Relaxed structures from a DFT study of Mn on Ta's site in Ta2O5 (C2/c)

They can include metastable forms and reference structures, such as a clean host or a free molecule. Learned potentials proposed many of the starting structures, and made any amorphous part.

A periodic cell (MnO120Ta47, charge +2), relaxed in r2SCAN:
168
Lattice="-12.8228 0 -0.0563 -3.7247 7.3006 -10.7666 -3.7247 -7.3006 -10.7666" pbc="T T T"
O -17.973 -0.102 -20.686
O -7.618 0.593 -20.144
O -10.534 -0.343 -19.558
O -13.056 0.286 -19.036
O -15.949 -0.285 -18.735
O -12.059 -2.072 -18.175
O -18.486 0.371 -18.202
Ta -16.662 1.223 -17.667
Ta -10.217 -1.197 -17.58
O -14.866 1.94 -17.573
O -8.448 -0.473 -17.525
Ta -13.093 1.251 -17.468
Ta -6.666 -1.166 -17.424
O -17.66 -2.083 -16.887
O -11.243 0.353 -16.859
O -17.644 2.783 -16.885
O -13.763 -0.256 -16.368
O -7.344 -2.686 -16.293
O -7.342 2.143 -16.314
O -16.652 0.274 -16.076
O -10.217 -2.157 -16.011
O -10.225 2.711 -16.034
O -12.737 -2.757 -15.489
O -6.33 -0.342 -15.465
O -12.743 2.089 -15.512
Ta -10.899 -3.66 -14.904
Ta -17.302 -1.218 -14.948
Ta -10.891 1.203 -14.918
O -15.526 2.921 -14.86
Ta -17.295 3.623 -14.949
O -9.125 -4.36 -14.8
O -15.525 -1.924 -14.848
Ta -13.757 -1.195 -14.796
O -9.124 0.495 -14.811
Ta -13.745 3.611 -14.781
Ta -7.342 -3.653 -14.738
Ta -7.343 1.196 -14.722
O -11.912 -0.338 -14.17
O -5.508 2.096 -14.151
O -11.95 4.55 -14.17
O -5.489 -2.779 -14.134
O -14.414 0.291 -13.656
O -14.491 5.15 -13.685
O -14.449 -4.625 -13.568
O -8.001 -2.159 -13.605
O -8.021 2.706 -13.621
O -17.313 -5.142 -13.381
O -17.309 -0.258 -13.375
O -10.926 2.193 -13.356
O -17.315 4.602 -13.384
O -10.92 -2.688 -13.335
O -6.992 -4.524 -12.767
O -13.431 -2.058 -12.831
O -6.993 0.349 -12.782
O -13.431 2.811 -12.814
O -7.006 5.212 -12.797
Ta -11.575 -6.075 -12.232
Ta -5.142 -3.632 -12.222
Ta -11.531 -1.166 -12.221
Ta -5.154 1.246 -12.199
O -16.201 1.953 -12.165
Ta -11.586 3.686 -12.234
Ta -5.167 6.095 -12.209
Ta -8.01 -6.069 -12.066
O -9.807 -5.376 -12.096
Ta -14.355 -3.527 -12.087
O -16.183 -2.964 -12.127
O -9.771 -0.483 -12.109
Ta -14.43 1.243 -12.075
Ta -8.027 3.669 -12.05
O -9.807 4.382 -12.138
Ta -14.456 6.081 -12.144
Ta -7.988 -1.2 -12.035
O -12.666 -4.544 -11.471
O -12.582 0.361 -11.498
O -6.179 2.786 -11.464
O -12.632 5.263 -11.46
O -6.164 -2.107 -11.449
O -15.089 -0.276 -10.967
O -8.68 -2.706 -10.928
O -8.69 2.174 -10.926
O -15.087 4.698 -10.901
O -8.675 7.041 -10.925
O -15.134 -5.183 -10.745
O -11.625 -2.185 -10.683
O -11.591 2.728 -10.664
O -11.681 -7.027 -10.635
O -5.061 -4.649 -10.647
O -5.16 0.273 -10.631
O -5.162 5.149 -10.629
O -7.615 -5.202 -10.078
O -14.123 -2.822 -10.12
O -7.668 -0.342 -10.089
O -14.092 2.107 -10.137
O -7.665 4.526 -10.104
Ta -5.867 -6.056 -9.535
O -10.462 -4.368 -9.453
Ta -12.256 -3.695 -9.523
Ta -5.829 -1.217 -9.505
O -10.473 0.51 -9.454
Ta -12.251 1.211 -9.546
Ta -5.829 3.635 -9.515
Ta -12.164 6.027 -9.518
Mn -15.156 -6.06 -9.384
O -4.057 -1.942 -9.42
Ta -15.117 -1.215 -9.38
Ta -8.693 1.207 -9.357
O -4.048 2.937 -9.437
Ta -15.104 3.645 -9.369
O -10.43 5.346 -9.432
Ta -8.634 6.078 -9.358
Ta -8.698 -3.636 -9.345
O -13.281 -5.219 -8.813
O -6.842 -2.775 -8.77
O -13.265 -0.346 -8.814
O -6.848 2.094 -8.771
O -13.257 4.542 -8.806
O -15.666 -4.735 -8.298
O -9.355 -2.154 -8.238
O -2.954 0.273 -8.217
O -9.354 2.707 -8.232
O -2.954 5.15 -8.213
O -5.795 -5.136 -7.958
O -12.246 -2.7 -7.976
O -12.258 2.178 -7.98
O -5.834 -0.264 -7.929
O -5.837 4.604 -7.946
O -14.761 -2.119 -7.461
O -8.31 -4.515 -7.42
O -8.347 0.355 -7.405
O -14.762 2.795 -7.45
Ta -12.917 -1.195 -6.865
Ta -6.502 -3.607 -6.824
O -4.69 -2.968 -6.787
O -11.143 -0.484 -6.768
Ta -6.506 1.248 -6.825
Ta -12.913 3.678 -6.848
O -11.137 4.385 -6.768
Ta -9.371 -1.175 -6.665
O -4.73 1.952 -6.733
Ta -9.358 3.686 -6.671
Ta -2.919 -3.662 -6.629
Ta -2.956 1.249 -6.644
O -7.51 -2.075 -6.083
O -13.941 0.346 -6.133
O -7.526 2.789 -6.075
O -10.022 -2.699 -5.567
O -3.627 -0.266 -5.537
O -10.041 2.196 -5.531
O -12.929 -2.16 -5.296
O -12.918 2.701 -5.29
O -6.519 0.288 -5.245
O -2.62 -2.8 -4.753
O -9.028 -0.33 -4.72
O -2.607 2.091 -4.707
Ta -13.593 1.192 -4.185
O -5.407 -1.934 -4.064
Ta -7.177 -1.219 -4.147
O -11.815 0.491 -4.083
Ta -3.623 -1.237 -3.976
Ta -10.049 1.214 -3.981
O -1.795 -0.353 -3.396
O -8.204 2.095 -3.37
O -4.304 0.271 -2.859
O -7.195 -0.272 -2.552
O -9.716 0.345 -2.013
O -12.499 -0.466 -1.382
O -2.451 0.348 -0.701

A periodic cell (MnO120Ta47, atomic moments summing to 2 μB), relaxed in r2SCAN:
168
Lattice="-12.8228 0 -0.0563 -3.7247 7.3006 -10.7666 -3.7247 -7.3006 -10.7666" pbc="T T T"
O -17.821 -0.313 -20.877
O -7.644 0.556 -20.147
O -10.543 -0.35 -19.547
O -13.072 0.285 -19.004
O -15.97 -0.274 -18.719
O -18.493 0.368 -18.256
O -12.083 -2.083 -18.179
Ta -10.244 -1.188 -17.603
Ta -16.648 1.234 -17.639
O -14.876 1.954 -17.55
O -8.464 -0.488 -17.512
Ta -6.684 -1.177 -17.438
Ta -13.093 1.259 -17.439
O -17.668 -2.076 -16.899
O -11.263 0.35 -16.853
O -17.664 2.781 -16.892
O -7.345 -2.688 -16.3
O -13.778 -0.257 -16.338
O -7.351 2.155 -16.31
O -16.665 0.276 -16.064
O -10.243 -2.159 -16.031
O -10.237 2.703 -16.031
O -12.752 -2.769 -15.494
O -6.342 -0.339 -15.479
O -12.759 2.102 -15.487
Ta -10.904 -3.663 -14.918
Ta -17.326 -1.23 -14.947
Ta -10.921 1.214 -14.908
Ta -17.329 3.631 -14.947
O -9.128 -4.363 -14.824
O -15.547 -1.931 -14.847
Ta -13.77 -1.218 -14.778
O -9.142 0.502 -14.817
O -15.55 2.935 -14.844
Ta -7.348 -3.661 -14.739
Ta -7.364 1.201 -14.733
Ta -13.783 3.662 -14.727
O -11.93 -0.347 -14.166
O -11.922 4.526 -14.166
O -5.504 -2.78 -14.146
O -5.519 2.086 -14.149
O -14.441 -4.621 -13.598
O -8.017 -2.164 -13.612
O -14.432 0.269 -13.64
O -8.025 2.703 -13.611
O -14.426 5.146 -13.592
O -17.318 -5.141 -13.378
O -17.324 -0.269 -13.375
O -17.328 4.592 -13.375
O -10.919 -2.697 -13.344
O -10.919 2.173 -13.337
O -6.996 -4.52 -12.782
O -13.435 -2.089 -12.813
O -7.008 0.344 -12.784
O -13.422 2.78 -12.797
O -7.011 5.208 -12.784
Ta -11.553 -6.101 -12.245
Ta -5.173 -3.65 -12.195
Ta -11.556 -1.188 -12.227
Ta -5.171 1.237 -12.201
O -16.214 1.936 -12.162
Ta -11.588 3.684 -12.214
Ta -5.174 6.092 -12.203
O -9.791 -5.358 -12.137
Ta -14.385 -3.592 -12.069
O -16.195 -2.994 -12.107
O -9.793 -0.492 -12.121
Ta -14.438 1.235 -12.068
O -9.806 4.375 -12.129
Ta -8.008 -6.065 -12.022
Ta -8.013 -1.205 -12.04
Ta -8.031 3.669 -12.039
Ta -14.46 6.151 -12.017
O -12.668 -4.576 -11.463
O -6.175 -2.094 -11.46
O -12.592 0.34 -11.488
O -6.187 2.78 -11.46
O -12.606 5.222 -11.474
O -15.1 -0.279 -10.959
O -8.686 -2.708 -10.931
O -8.696 2.162 -10.925
O -15.117 4.608 -10.944
O -8.683 7.036 -10.924
O -15.054 -5.262 -10.842
O -11.563 -7.021 -10.659
O -11.603 -2.202 -10.683
O -11.585 2.704 -10.654
O -5.132 -4.621 -10.63
O -5.171 0.267 -10.634
O -5.169 5.138 -10.626
O -7.642 -5.211 -10.097
O -14.098 -2.796 -10.117
O -7.677 -0.35 -10.095
O -14.095 2.082 -10.124
O -7.687 4.522 -10.094
Ta -5.704 -6.15 -9.503
O -10.472 -4.379 -9.462
Ta -12.257 -3.691 -9.53
Ta -5.837 -1.235 -9.511
O -10.476 0.489 -9.451
Ta -12.251 1.2 -9.54
Ta -5.847 3.636 -9.511
O -10.491 5.4 -9.457
Ta -12.301 6.1 -9.544
Ta -8.677 -3.698 -9.373
O -4.061 -1.942 -9.419
Ta -15.11 -1.237 -9.382
Ta -8.698 1.196 -9.356
O -4.07 2.925 -9.423
Ta -15.115 3.627 -9.387
Ta -8.712 6.072 -9.353
Mn -15.032 -6.069 -9.252
O -13.289 -5.238 -8.813
O -6.85 -2.782 -8.781
O -13.265 -0.352 -8.808
O -6.86 2.085 -8.775
O -13.276 4.524 -8.802
O -2.909 -4.638 -8.254
O -9.357 -2.18 -8.246
O -2.953 0.267 -8.217
O -9.37 2.698 -8.239
O -2.968 5.124 -8.213
O -5.823 -5.141 -7.952
O -12.254 -2.718 -7.971
O -12.257 2.165 -7.972
O -5.839 -0.268 -7.943
O -5.849 4.592 -7.937
O -8.345 -4.517 -7.415
O -14.76 -2.097 -7.449
O -8.352 0.343 -7.412
O -14.766 2.778 -7.439
Ta -12.922 -1.2 -6.86
Ta -12.926 3.676 -6.863
Ta -6.491 -3.646 -6.844
O -4.716 -2.943 -6.76
O -11.144 -0.504 -6.777
Ta -6.514 1.236 -6.83
O -11.148 4.375 -6.766
Ta -2.94 -3.669 -6.686
Ta -9.365 -1.214 -6.683
O -4.736 1.941 -6.739
Ta -9.373 3.67 -6.673
Ta -2.961 1.236 -6.646
O -7.519 -2.092 -6.093
O -13.94 0.343 -6.126
O -7.53 2.782 -6.09
O -10.04 -2.692 -5.543
O -3.629 -0.266 -5.53
O -10.039 2.178 -5.542
O -12.927 -2.164 -5.291
O -6.514 0.272 -5.26
O -12.932 2.705 -5.294
O -2.618 -2.786 -4.722
O -9.02 -0.342 -4.728
O -2.612 2.087 -4.704
Ta -7.181 -1.249 -4.164
Ta -13.592 1.194 -4.181
O -5.405 -1.941 -4.061
O -11.815 0.493 -4.09
Ta -3.624 -1.24 -3.967
Ta -10.038 1.192 -3.982
O -1.785 -0.352 -3.387
O -8.198 2.096 -3.402
O -4.277 0.262 -2.828
O -7.175 -0.28 -2.58
O -9.687 0.346 -2.046
O -12.508 -0.479 -1.41
O -2.433 0.346 -0.679

A periodic cell (MnO120Ta47, charge -2, atomic moments summing to 3.9 μB), relaxed in r2SCAN:
168
Lattice="-12.8228 0 -0.0563 -3.7247 7.3006 -10.7666 -3.7247 -7.3006 -10.7666" pbc="T T T"
O -17.746 -0.415 -20.947
O -7.794 0.461 -20.184
O -10.583 -0.358 -19.532
O -13.104 0.256 -18.984
O -15.982 -0.284 -18.729
O -18.514 0.371 -18.262
O -12.083 -2.099 -18.177
Ta -16.668 1.249 -17.667
Ta -10.249 -1.192 -17.614
Ta -6.684 -1.166 -17.453
O -8.47 -0.496 -17.507
O -14.883 1.928 -17.508
Ta -13.111 1.225 -17.41
O -17.674 -2.081 -16.911
O -11.259 0.338 -16.85
O -17.672 2.787 -16.878
O -7.346 -2.688 -16.31
O -13.759 -0.283 -16.284
O -7.361 2.166 -16.295
O -16.684 0.269 -16.081
O -10.252 -2.17 -16.041
O -10.246 2.69 -16.016
O -12.754 -2.8 -15.495
O -6.353 -0.341 -15.487
O -12.757 2.086 -15.477
Ta -17.325 -1.223 -14.965
Ta -10.901 -3.674 -14.919
O -15.562 -1.952 -14.858
Ta -10.926 1.189 -14.904
Ta -17.338 3.634 -14.94
O -9.124 -4.374 -14.839
O -9.141 0.489 -14.82
O -15.556 2.929 -14.835
Ta -7.349 -3.652 -14.746
Ta -13.776 -1.278 -14.714
Ta -7.367 1.199 -14.735
Ta -13.787 3.652 -14.724
O -5.52 -2.772 -14.159
O -11.94 -0.359 -14.172
O -11.907 4.5 -14.172
O -5.521 2.081 -14.144
O -14.434 -4.63 -13.617
O -8.033 -2.166 -13.616
O -14.453 0.246 -13.623
O -8.025 2.701 -13.605
O -14.403 5.128 -13.605
O -17.323 -5.13 -13.379
O -17.332 -0.272 -13.384
O -17.327 4.592 -13.361
O -10.9 -2.721 -13.346
O -10.909 2.144 -13.331
O -7.009 -4.517 -12.794
O -13.424 -2.127 -12.797
O -7.022 0.34 -12.781
O -13.419 2.758 -12.8
O -7.011 5.214 -12.769
Ta -11.565 -6.073 -12.228
O -9.793 -5.356 -12.155
Ta -5.173 -3.626 -12.198
Ta -11.634 -1.247 -12.223
Ta -5.18 1.223 -12.205
O -16.223 1.925 -12.159
Ta -11.577 3.659 -12.221
Ta -5.162 6.102 -12.195
O -16.219 -2.941 -12.147
O -9.834 -0.516 -12.149
Ta -14.443 1.222 -12.063
O -9.799 4.366 -12.133
Ta -8.015 -6.054 -12.027
Ta -14.493 -3.778 -11.959
Ta -8.064 -1.2 -12.044
Ta -8.024 3.669 -12.036
Ta -14.437 6.139 -12.012
O -12.562 -4.532 -11.471
O -6.193 -2.084 -11.463
O -12.607 0.334 -11.48
O -6.187 2.773 -11.461
O -12.576 5.184 -11.504
O -15.118 4.573 -10.966
O -15.097 -5.198 -10.904
O -8.699 -2.7 -10.919
O -15.109 -0.275 -10.939
O -8.697 2.158 -10.923
O -8.691 7.033 -10.926
O -11.535 -7.034 -10.663
O -11.577 2.687 -10.651
O -5.187 -4.594 -10.637
O -11.569 -2.165 -10.641
O -5.178 0.261 -10.635
O -5.17 5.126 -10.63
O -7.708 -5.206 -10.117
O -14.083 -2.785 -10.108
O -7.688 -0.351 -10.098
O -14.094 2.077 -10.119
O -7.683 4.516 -10.093
Ta -12.293 6.086 -9.554
Ta -5.735 -6.149 -9.517
Ta -12.245 -3.689 -9.522
Ta -5.848 -1.25 -9.521
Ta -12.25 1.188 -9.543
Ta -5.846 3.63 -9.513
O -10.476 5.366 -9.47
O -10.465 -4.381 -9.44
Ta -8.684 -3.697 -9.359
O -4.068 -1.94 -9.42
Ta -15.107 -1.252 -9.374
O -10.475 0.482 -9.445
Ta -8.7 1.191 -9.355
O -4.07 2.917 -9.423
Ta -15.114 3.624 -9.394
Ta -8.719 6.071 -9.355
Mn -15.057 -6.098 -9.309
O -13.198 -5.195 -8.767
O -6.857 -2.785 -8.776
O -13.269 -0.348 -8.801
O -6.86 2.08 -8.78
O -13.273 4.504 -8.807
O -2.967 -4.532 -8.236
O -9.364 -2.17 -8.236
O -2.957 0.266 -8.213
O -9.372 2.695 -8.242
O -2.964 5.127 -8.226
O -12.24 -2.692 -7.961
O -5.846 -0.272 -7.957
O -12.258 2.156 -7.972
O -5.84 -5.14 -7.936
O -5.842 4.584 -7.941
O -8.371 -4.536 -7.404
O -14.755 -2.067 -7.431
O -8.351 0.341 -7.412
O -14.769 2.775 -7.439
Ta -12.914 -1.205 -6.853
Ta -12.93 3.671 -6.869
Ta -6.491 -3.671 -6.839
O -11.139 -0.494 -6.756
Ta -6.513 1.225 -6.831
O -11.15 4.368 -6.77
Ta -2.958 -3.651 -6.688
O -4.747 -2.92 -6.721
Ta -9.36 -1.218 -6.668
O -4.736 1.934 -6.742
Ta -9.375 3.661 -6.67
Ta -2.959 1.228 -6.643
O -7.532 -2.1 -6.09
O -13.939 0.35 -6.117
O -7.53 2.77 -6.101
O -10.039 2.157 -5.558
O -10.049 -2.705 -5.544
O -3.626 -0.269 -5.527
O -12.923 -2.161 -5.278
O -6.508 0.258 -5.267
O -12.933 2.708 -5.295
O -2.608 -2.768 -4.661
O -9.019 -0.35 -4.719
O -2.614 2.09 -4.703
Ta -7.189 -1.253 -4.151
Ta -13.595 1.198 -4.177
O -11.821 0.492 -4.086
O -5.406 -1.944 -4.048
Ta -3.632 -1.239 -3.955
Ta -10.043 1.203 -3.974
O -1.782 -0.344 -3.373
O -8.192 2.082 -3.417
O -4.283 0.265 -2.83
O -7.177 -0.276 -2.586
O -9.678 0.341 -2.048
O -12.489 -0.493 -1.413
O -2.451 0.344 -0.69

A periodic cell (MnO120Ta47, charge -3, atomic moments summing to 4.8 μB), relaxed in r2SCAN:
168
Lattice="-12.8228 0 -0.0563 -3.7247 7.3006 -10.7666 -3.7247 -7.3006 -10.7666" pbc="T T T"
O -7.897 0.356 -20.178
O -10.616 -0.362 -19.525
O -13.125 0.253 -18.989
O -15.984 -0.293 -18.727
O -12.087 -2.103 -18.18
O -18.482 0.319 -18.092
Ta -16.696 1.225 -17.652
Ta -10.246 -1.183 -17.617
O -8.472 -0.5 -17.485
O -14.891 1.915 -17.491
Ta -6.683 -1.181 -17.427
Ta -13.128 1.225 -17.414
O -17.667 -2.106 -16.881
O -11.253 0.344 -16.857
O -17.674 2.787 -16.867
O -7.346 -2.711 -16.296
O -13.746 -0.287 -16.292
O -7.356 2.155 -16.286
O -10.254 -2.174 -16.048
O -16.656 0.266 -16.038
O -10.244 2.696 -16.018
O -12.751 -2.807 -15.505
O -12.756 2.086 -15.482
O -6.355 -0.367 -15.44
Ta -17.314 -1.226 -14.951
Ta -10.895 -3.673 -14.923
O -15.549 -1.959 -14.851
Ta -10.92 1.192 -14.915
Ta -17.343 3.633 -14.938
O -9.122 -4.383 -14.836
O -9.137 0.486 -14.82
O -15.559 2.93 -14.831
Ta -7.344 -3.665 -14.731
Ta -13.766 -1.28 -14.715
Ta -7.362 1.188 -14.728
Ta -13.788 3.646 -14.73
O -11.926 -0.348 -14.191
O -11.907 4.494 -14.179
O -5.52 -2.784 -14.149
O -5.516 2.076 -14.137
O -14.405 -4.567 -13.711
O -8.034 -2.173 -13.611
O -14.453 0.259 -13.635
O -8.022 2.695 -13.601
O -14.399 5.121 -13.615
O -17.326 -5.134 -13.381
O -10.886 -2.719 -13.353
O -17.329 -0.281 -13.363
O -17.333 4.593 -13.359
O -10.905 2.143 -13.336
O -7.015 -4.526 -12.786
O -13.388 -2.074 -12.835
O -7.02 0.339 -12.77
O -13.417 2.756 -12.803
O -7.016 5.214 -12.766
Ta -11.581 -6.069 -12.231
O -9.807 -5.358 -12.162
Ta -5.167 -3.626 -12.195
O -16.242 -2.889 -12.178
Ta -11.635 -1.245 -12.227
O -9.826 -0.506 -12.158
Ta -5.178 1.217 -12.199
O -16.223 1.925 -12.154
Ta -11.572 3.652 -12.225
Ta -5.165 6.105 -12.191
Ta -14.441 1.221 -12.068
O -9.796 4.363 -12.136
Ta -8.031 -6.058 -12.03
Ta -14.524 -3.774 -12.003
Ta -8.069 -1.203 -12.042
Ta -8.021 3.667 -12.035
Ta -14.431 6.132 -12.019
O -12.569 -4.526 -11.486
O -6.197 -2.09 -11.458
O -12.607 0.343 -11.484
O -6.188 2.769 -11.459
O -12.569 5.174 -11.521
O -15.145 -5.194 -11.123
O -15.12 4.559 -10.977
O -8.708 -2.695 -10.916
O -15.107 -0.278 -10.943
O -8.698 2.153 -10.925
O -8.703 7.028 -10.928
O -11.544 -7.034 -10.667
O -11.577 -2.159 -10.65
O -11.574 2.685 -10.651
O -5.182 -4.602 -10.636
O -5.179 0.262 -10.626
O -5.175 5.115 -10.636
O -14.011 6.841 -10.2
O -7.738 -5.204 -10.126
O -14.102 -2.799 -10.129
O -7.689 -0.353 -10.095
O -14.094 2.077 -10.119
O -7.686 4.512 -10.092
Ta -12.296 6.083 -9.555
Ta -5.767 -6.154 -9.523
Ta -12.275 -3.706 -9.531
Ta -5.853 -1.256 -9.522
Ta -12.256 1.187 -9.546
Ta -5.848 3.628 -9.512
O -10.482 5.353 -9.475
Mn -15.124 -6.145 -9.361
O -10.48 -4.375 -9.449
Ta -8.704 -3.697 -9.355
O -4.071 -1.943 -9.426
Ta -15.108 -1.264 -9.381
O -10.478 0.479 -9.447
Ta -8.704 1.188 -9.355
O -4.071 2.916 -9.419
Ta -15.116 3.631 -9.392
Ta -8.729 6.068 -9.352
O -6.863 -2.787 -8.779
O -13.275 -0.35 -8.808
O -6.859 2.076 -8.782
O -13.268 4.494 -8.804
O -13.173 -5.187 -8.733
O -9.369 2.698 -8.254
O -3.004 -4.53 -8.233
O -9.371 -2.164 -8.235
O -2.96 0.258 -8.216
O -2.948 5.123 -8.22
O -12.245 -2.681 -7.98
O -5.848 -0.278 -7.956
O -12.256 2.147 -7.972
O -5.849 -5.145 -7.93
O -5.84 4.589 -7.946
O -8.382 -4.534 -7.41
O -14.757 -2.074 -7.44
O -8.353 0.342 -7.414
O -14.767 2.764 -7.438
Ta -12.916 -1.216 -6.861
Ta -12.931 3.663 -6.866
Ta -6.49 -3.673 -6.847
O -11.144 -0.495 -6.755
Ta -6.512 1.221 -6.833
O -11.15 4.36 -6.769
Ta -2.96 -3.666 -6.694
O -4.751 -2.92 -6.715
Ta -9.363 -1.215 -6.663
O -4.734 1.928 -6.745
Ta -9.373 3.657 -6.675
Ta -2.956 1.218 -6.646
O -7.537 -2.101 -6.095
O -13.941 0.341 -6.119
O -7.524 2.768 -6.109
O -10.029 2.133 -5.594
O -10.054 -2.708 -5.549
O -3.628 -0.276 -5.528
O -12.924 -2.164 -5.28
O -6.505 0.256 -5.269
O -12.926 2.691 -5.296
O -9.017 -0.351 -4.724
O -2.612 2.078 -4.701
O -2.609 -2.768 -4.646
Ta -7.199 -1.253 -4.153
Ta -13.595 1.19 -4.175
O -11.819 0.488 -4.083
O -5.412 -1.946 -4.048
Ta -3.639 -1.244 -3.955
Ta -10.05 1.224 -3.981
O -1.787 -0.348 -3.37
O -8.181 2.076 -3.427
O -4.294 0.262 -2.836
O -7.186 -0.281 -2.587
O -9.689 0.348 -2.061
O -12.489 -0.505 -1.416
O -2.472 0.34 -0.698

A periodic cell (MnO120Ta47, charge -1, atomic moments summing to 2.9 μB), relaxed in r2SCAN:
168
Lattice="-12.8228 0 -0.0563 -3.7247 7.3006 -10.7666 -3.7247 -7.3006 -10.7666" pbc="T T T"
O -17.808 -0.309 -20.891
O -7.65 0.567 -20.175
O -10.541 -0.349 -19.546
O -13.078 0.269 -18.985
O -15.966 -0.277 -18.721
O -12.076 -2.089 -18.178
O -18.492 0.364 -18.244
Ta -10.242 -1.186 -17.605
Ta -16.663 1.23 -17.644
O -8.463 -0.485 -17.514
O -14.882 1.935 -17.535
Ta -6.68 -1.167 -17.443
Ta -13.105 1.232 -17.411
O -17.668 -2.077 -16.9
O -17.665 2.78 -16.887
O -11.258 0.343 -16.842
O -7.344 -2.685 -16.301
O -13.762 -0.274 -16.287
O -7.353 2.153 -16.302
O -16.669 0.273 -16.066
O -10.241 -2.165 -16.036
O -10.239 2.691 -16.019
O -12.748 -2.789 -15.493
O -6.346 -0.342 -15.477
O -12.759 2.097 -15.473
Ta -10.901 -3.669 -14.917
O -15.556 -1.947 -14.851
Ta -17.326 -1.232 -14.95
Ta -10.926 1.197 -14.894
Ta -17.331 3.627 -14.946
O -9.125 -4.374 -14.834
O -9.143 0.494 -14.81
O -15.55 2.932 -14.836
Ta -7.349 -3.659 -14.742
Ta -13.773 -1.265 -14.721
Ta -7.366 1.196 -14.729
Ta -13.783 3.662 -14.719
O -5.513 -2.777 -14.153
O -11.936 -0.356 -14.157
O -11.919 4.52 -14.16
O -5.522 2.083 -14.146
O -14.439 -4.637 -13.605
O -8.027 -2.17 -13.611
O -14.444 0.253 -13.622
O -8.027 2.702 -13.607
O -14.419 5.147 -13.587
O -17.32 -5.136 -13.38
O -17.33 -0.27 -13.377
O -17.327 4.588 -13.372
O -10.906 -2.715 -13.342
O -10.918 2.166 -13.328
O -7 -4.52 -12.79
O -13.433 -2.133 -12.787
O -7.02 0.339 -12.779
O -13.423 2.777 -12.791
O -7.008 5.206 -12.78
Ta -11.553 -6.066 -12.232
Ta -5.167 -3.631 -12.2
Ta -11.616 -1.236 -12.217
Ta -5.177 1.228 -12.2
O -16.221 1.931 -12.158
Ta -11.587 3.679 -12.212
Ta -5.168 6.093 -12.203
O -9.776 -5.361 -12.14
O -16.213 -2.944 -12.149
O -9.826 -0.522 -12.13
Ta -14.443 1.229 -12.062
O -9.805 4.374 -12.126
Ta -7.998 -6.061 -12.024
Ta -14.472 -3.745 -11.976
Ta -8.047 -1.208 -12.039
Ta -8.03 3.669 -12.036
Ta -14.451 6.162 -12.011
O -12.56 -4.529 -11.479
O -6.187 -2.089 -11.461
O -12.603 0.335 -11.478
O -6.188 2.777 -11.459
O -12.601 5.218 -11.475
O -15.077 -5.174 -10.862
O -8.69 -2.715 -10.919
O -15.111 -0.273 -10.945
O -8.697 2.159 -10.925
O -15.114 4.611 -10.943
O -8.677 7.034 -10.923
O -11.551 -7.022 -10.662
O -11.584 2.701 -10.65
O -5.164 -4.597 -10.634
O -11.579 -2.179 -10.636
O -5.176 0.262 -10.632
O -5.166 5.135 -10.627
O -7.654 -5.218 -10.098
O -14.08 -2.781 -10.105
O -7.685 -0.354 -10.095
O -14.095 2.084 -10.119
O -7.684 4.52 -10.092
Ta -5.69 -6.142 -9.512
Ta -12.244 -3.696 -9.535
Ta -5.843 -1.249 -9.517
Ta -12.252 1.193 -9.541
Ta -5.844 3.633 -9.511
O -10.485 5.399 -9.458
Ta -12.294 6.104 -9.549
O -10.465 -4.391 -9.441
Ta -8.674 -3.709 -9.362
O -4.063 -1.946 -9.421
Ta -15.108 -1.246 -9.381
O -10.476 0.49 -9.446
Ta -8.699 1.192 -9.355
O -4.067 2.925 -9.425
Ta -15.113 3.633 -9.387
Ta -8.705 6.077 -9.351
Mn -15.016 -6.047 -9.294
O -13.278 -5.237 -8.821
O -6.849 -2.791 -8.774
O -13.266 -0.353 -8.8
O -6.858 2.082 -8.779
O -13.274 4.525 -8.802
O -2.903 -4.63 -8.248
O -9.353 -2.187 -8.235
O -2.951 0.263 -8.212
O -9.367 2.698 -8.24
O -2.969 5.128 -8.214
O -12.255 -2.725 -7.963
O -5.843 -0.273 -7.952
O -12.257 2.165 -7.974
O -5.819 -5.146 -7.949
O -5.843 4.589 -7.939
O -8.35 -4.537 -7.401
O -14.762 -2.095 -7.44
O -8.351 0.34 -7.412
O -14.765 2.779 -7.44
Ta -12.917 -1.211 -6.86
Ta -12.925 3.676 -6.865
Ta -6.498 -3.664 -6.835
O -4.724 -2.95 -6.754
O -11.141 -0.51 -6.771
Ta -6.51 1.229 -6.832
O -11.146 4.372 -6.766
Ta -2.947 -3.672 -6.689
Ta -9.359 -1.218 -6.675
O -4.732 1.935 -6.743
Ta -9.37 3.667 -6.671
Ta -2.954 1.232 -6.646
O -7.52 -2.102 -6.091
O -13.937 0.341 -6.123
O -7.526 2.776 -6.098
O -10.035 2.166 -5.552
O -10.042 -2.698 -5.537
O -3.628 -0.268 -5.529
O -12.926 -2.167 -5.284
O -6.508 0.263 -5.265
O -12.93 2.704 -5.296
O -2.616 -2.788 -4.712
O -9.016 -0.348 -4.725
O -2.611 2.087 -4.705
Ta -13.591 1.195 -4.179
O -5.403 -1.944 -4.057
Ta -7.184 -1.243 -4.149
O -11.815 0.49 -4.091
Ta -3.626 -1.243 -3.965
Ta -10.038 1.199 -3.979
O -1.781 -0.354 -3.385
O -8.19 2.087 -3.414
O -4.271 0.258 -2.826
O -7.167 -0.272 -2.583
O -9.673 0.347 -2.043
O -12.502 -0.48 -1.416
O -2.426 0.344 -0.681
